Relaxed structures: Ti5C3Si2

In Ti5C3Si2, one Ti atom in 20 (site 1 of 3) was replaced by Ta or W. All runs used one cell of 40 atoms, in which the atoms and the lattice relaxed.

Ti5C3Si2 (R-3m), relaxed in r2SCAN (VASP):
{"group": "R-3m", "cell": {"a": 3.065, "c": 45.675}, "sites": [["C", "3b", 0, 0, 0.5], ["C", "6c", 0, 0, 0.3614], ["Si", "6c", 0, 0, 0.0968], ["Ti", "3a", 0, 0, 0], ["Ti", "6c", 0, 0, 0.1922], ["Ti", "6c", 0, 0, 0.2808]]}

Ti5C3Si2 (R-3m), relaxed in PBEsol (VASP):
{"group": "R-3m", "cell": {"a": 3.036, "c": 45.459}, "sites": [["C", "3b", 0, 0, 0.5], ["C", "6c", 0, 0, 0.3613], ["Si", "6c", 0, 0, 0.0967], ["Ti", "3a", 0, 0, 0], ["Ti", "6c", 0, 0, 0.1921], ["Ti", "6c", 0, 0, 0.281]]}

Ta substituting for Ti (site 1 of 3) in Ti5C3Si2 (R-3m), 1 in 20, relaxed in r2SCAN (VASP):
{"group": "R-3m", "cell": {"a": 6.137, "c": 45.739}, "sites": [["C", "3b", 0, 0, 0.5], ["C", "6c", 0, 0, 0.3616], ["C", "9d", 0, 0.5, 0.5], ["C", "18h", 0.0017, 0.5009, 0.3617], ["Si", "6c", 0, 0, 0.0969], ["Si", "18h", 0, 0.5, 0.903], ["Ta", "3a", 0, 0, 0], ["Ti", "6c", 0, 0, 0.1922], ["Ti", "6c", 0, 0, 0.2807], ["Ti", "9e", 0, 0.5, 0], ["Ti", "18h", 0, 0.5, 0.1922], ["Ti", "18h", 0.0015, 0.5008, 0.2804]]}

Ta substituting for Ti (site 1 of 3) in Ti5C3Si2 (R-3m), 1 in 20, relaxed in PBEsol (VASP):
{"group": "R-3m", "cell": {"a": 6.079, "c": 45.547}, "sites": [["C", "3b", 0, 0, 0.5], ["C", "6c", 0, 0, 0.3614], ["C", "9d", 0, 0.5, 0.5], ["C", "18h", 0.0024, 0.5012, 0.3616], ["Si", "6c", 0, 0, 0.0969], ["Si", "18h", 0.0003, 0.5002, 0.0969], ["Ta", "3a", 0, 0, 0], ["Ti", "6c", 0, 0, 0.1921], ["Ti", "6c", 0, 0, 0.2807], ["Ti", "9e", 0, 0.5, 0], ["Ti", "18h", 0, 0.5, 0.8079], ["Ti", "18h", 0.0015, 0.5008, 0.2806]]}

W substituting for Ti (site 1 of 3) in Ti5C3Si2 (R-3m), 1 in 20, relaxed in r2SCAN (VASP):
{"group": "R-3m", "cell": {"a": 6.119, "c": 45.714}, "sites": [["C", "3b", 0, 0, 0.5], ["C", "6c", 0, 0, 0.3614], ["C", "9d", 0, 0.5, 0.5], ["C", "18h", 0.0007, 0.5004, 0.6387], ["Si", "6c", 0, 0, 0.0968], ["Si", "18h", 0.0006, 0.5003, 0.9031], ["Ti", "6c", 0, 0, 0.1922], ["Ti", "6c", 0, 0, 0.2813], ["Ti", "9e", 0, 0.5, 0], ["Ti", "18h", 0.0001, 0.5, 0.1923], ["Ti", "18h", 0.0007, 0.5004, 0.2806], ["W", "3a", 0, 0, 0]]}

W substituting for Ti (site 1 of 3) in Ti5C3Si2 (R-3m), 1 in 20, relaxed in PBEsol (VASP):
{"group": "R-3m", "cell": {"a": 6.062, "c": 45.522}, "sites": [["C", "3b", 0, 0, 0.5], ["C", "6c", 0, 0, 0.3613], ["C", "9d", 0, 0.5, 0.5], ["C", "18h", 0.0001, 0.5001, 0.6388], ["Si", "6c", 0, 0, 0.0968], ["Si", "18h", 0.0004, 0.5002, 0.9032], ["Ti", "6c", 0, 0, 0.1922], ["Ti", "6c", 0, 0, 0.2813], ["Ti", "9e", 0, 0.5, 0], ["Ti", "18h", 0, 0.5, 0.1922], ["Ti", "18h", 0.0008, 0.5004, 0.2807], ["W", "3a", 0, 0, 0]]}
